Relaxed point defects in Ho6AlGa2 (Immm)

Each is one defect in a periodic cell, named by the atoms that it adds and removes. Nearby atoms may have rearranged, and its site needn't be the most stable one. Unless it was free, the lattice is the bulk crystal's, which may come from another functional.

One Ho vacancy (Al6Ga12Ho35), relaxed in r2SCAN:
53
Lattice="0 9.5375 0 0 0 -10.4061 -14.2486 -23.8437 15.6092" pbc="T T T"
Ho -1.917 0 -7.897
Ho -2.99 -2.136 -5.215
Ho -2.99 2.136 -5.215
Ga -1.381 4.769 -5.236
Al -0.092 0 -5.118
Ga -4.746 0 -3.945
Ho -6.624 -4.769 -2.674
Ho -2.855 -4.769 -2.704
Ho -1.88 0 -2.446
Ho -4.755 -7.591 -1.859
Ho -4.755 -1.946 -1.859
Ga -0.016 4.769 -1.267
Ho -7.804 -12.111 0.025
Ga -6.17 -9.537 0.004
Ho -7.804 -6.964 0.025
Al -4.738 -4.769 0.013
Ho -1.71 -2.599 0.004
Ga -3.38 0 0.014
Ho -1.71 2.599 0.004
Ga -9.512 -14.306 1.311
Ho -4.771 -7.576 1.872
Ho -4.771 -1.961 1.872
Ho -11.384 -9.537 2.472
Ho -7.646 -9.537 2.52
Ho -6.673 -4.769 2.709
Ho -2.833 4.769 2.685
Ho -9.548 -12.368 3.395
Ho -9.548 -6.707 3.395
Ga -4.755 0 3.951
Ho -12.539 -16.928 5.183
Ho -12.539 -11.685 5.183
Al -9.5 -9.537 5.19
Ho -6.47 -7.382 5.214
Ga -8.099 -4.769 5.245
Al -4.741 -4.769 5.188
Ho -6.47 -2.156 5.214
Ga -11.08 -14.306 5.276
Al -14.158 -14.306 5.394
Ga -14.238 -19.075 6.464
Ho -9.551 -12.411 7.1
Ho -9.551 -6.664 7.1
Ho -11.363 -9.537 7.84
Ho -7.638 -9.537 7.88
Ho -14.165 -21.129 8.462
Ho -14.165 -17.02 8.462
Ga -9.345 -14.306 9.222
Ga -12.797 -19.075 10.342
Ho -11.252 -16.356 10.348
Ho -11.252 -12.257 10.348
Al -9.567 -9.537 10.378
Ho -14.247 -21 12.23
Ho -14.247 -17.149 12.23
Ho -12.448 -14.306 13.131

One Ga vacancy (Al6Ga11Ho36), relaxed in r2SCAN:
53
Lattice="0 9.5375 0 0 0 -10.4061 -14.2486 -23.8437 15.6092" pbc="T T T"
Ho -1.878 0 -7.894
Ho -3.051 -2.155 -5.199
Al -0.015 0 -5.21
Ho -3.051 2.155 -5.199
Ga -1.445 4.769 -5.205
Ga -4.772 0 -3.945
Ho -0.01 2.826 -3.341
Ho -0.01 6.711 -3.341
Ho -6.512 -4.769 -2.751
Ho -2.872 -4.769 -2.691
Ho -1.895 0 -2.54
Ho -4.758 -7.602 -1.84
Ho -4.758 -1.936 -1.84
Ho -7.757 -12.121 0.007
Ga -6.206 -9.537 0.015
Ho -7.757 -6.954 0.007
Al -4.734 -4.769 -0.007
Ho -1.698 -2.614 0.004
Ga -3.304 0 -0.002
Al -0.03 0 -0.048
Ho -1.698 2.614 0.004
Al -9.499 -9.537 0.099
Ga -9.499 -14.306 1.048
Ho -4.74 -7.595 1.862
Ho -4.74 -1.942 1.862
Ho -11.38 -9.537 2.566
Ho -7.619 -9.537 2.566
Ho -6.601 -4.769 2.677
Ho -2.855 -4.769 2.663
Ho -9.499 -12.384 3.258
Ho -9.499 -6.691 3.258
Ga -4.768 0 3.955
Ho -12.523 -16.914 5.213
Ga -10.898 -14.306 5.19
Ho -12.523 -11.698 5.213
Al -9.499 -9.537 5.232
Ho -6.475 -7.377 5.213
Ga -8.1 -4.769 5.19
Al -4.719 -4.769 5.155
Ho -6.475 -2.161 5.213
Ga -14.226 -19.075 6.461
Ho -9.499 -12.441 7.111
Ho -9.499 -6.634 7.111
Ho -12.486 -14.306 7.655
Ho -11.316 -9.537 7.9
Ho -7.682 -9.537 7.9
Ho -14.24 -21.011 8.566
Ho -14.24 -17.139 8.566
Ga -12.792 -19.075 10.421
Ho -11.241 -16.491 10.413
Ho -11.241 -12.121 10.413
Ho -12.397 -14.306 13.083
Ga -14.23 -19.075 14.361

One Al vacancy (Al5Ga12Ho36), relaxed in r2SCAN:
53
Lattice="0 9.5375 0 0 0 -10.4061 -14.2486 -23.8437 15.6092" pbc="T T T"
Ga 0 4.769 -9.167
Ho -1.81 0 -7.943
Ho 0 2.867 -7.037
Ho 0 6.671 -7.037
Al -4.658 -4.769 -5.203
Ho -3.023 -2.114 -5.203
Al 0 0 -5.203
Ho -3.023 2.114 -5.203
Ga -1.546 4.769 -5.203
Ga -4.756 0 -3.943
Ho 0 2.867 -3.369
Ho 0 6.671 -3.369
Ho -6.629 -4.769 -2.731
Ho -2.863 -4.769 -2.621
Ho -1.81 0 -2.463
Ho -4.728 -7.586 -1.866
Ho -4.728 -1.951 -1.866
Ga 0 4.769 -1.239
Ho -7.786 -12.143 0
Ga -6.078 -9.537 0
Ho -7.786 -6.932 0
Al -4.797 -4.769 0
Ho -1.661 -2.54 0
Ga -3.38 0 0
Ho -1.661 2.54 0
Ga -9.492 -14.306 1.26
Ho -4.728 -7.586 1.866
Ho -4.728 -1.951 1.866
Ho -7.62 -9.537 2.472
Ho -11.386 -9.537 2.582
Ho -2.863 -4.769 2.621
Ho -6.629 -4.769 2.731
Ho -9.52 -12.355 3.337
Ho -9.52 -6.72 3.337
Ga -4.756 0 3.943
Ho -12.588 -16.847 5.203
Ga -10.869 -14.306 5.203
Ho -12.588 -11.766 5.203
Al -9.452 -9.537 5.203
Ho -6.462 -7.375 5.203
Ga -8.17 -4.769 5.203
Ho -6.462 -2.163 5.203
Ho -9.52 -12.355 7.07
Ho -9.52 -6.72 7.07
Ho -12.438 -14.306 7.666
Ho -11.386 -9.537 7.824
Ho -7.62 -9.537 7.934
Ga -9.492 -14.306 9.146
Ga -12.703 -19.075 10.406
Ho -11.226 -16.421 10.406
Ho -11.226 -12.192 10.406
Al -9.591 -9.537 10.406
Ho -12.438 -14.306 13.146
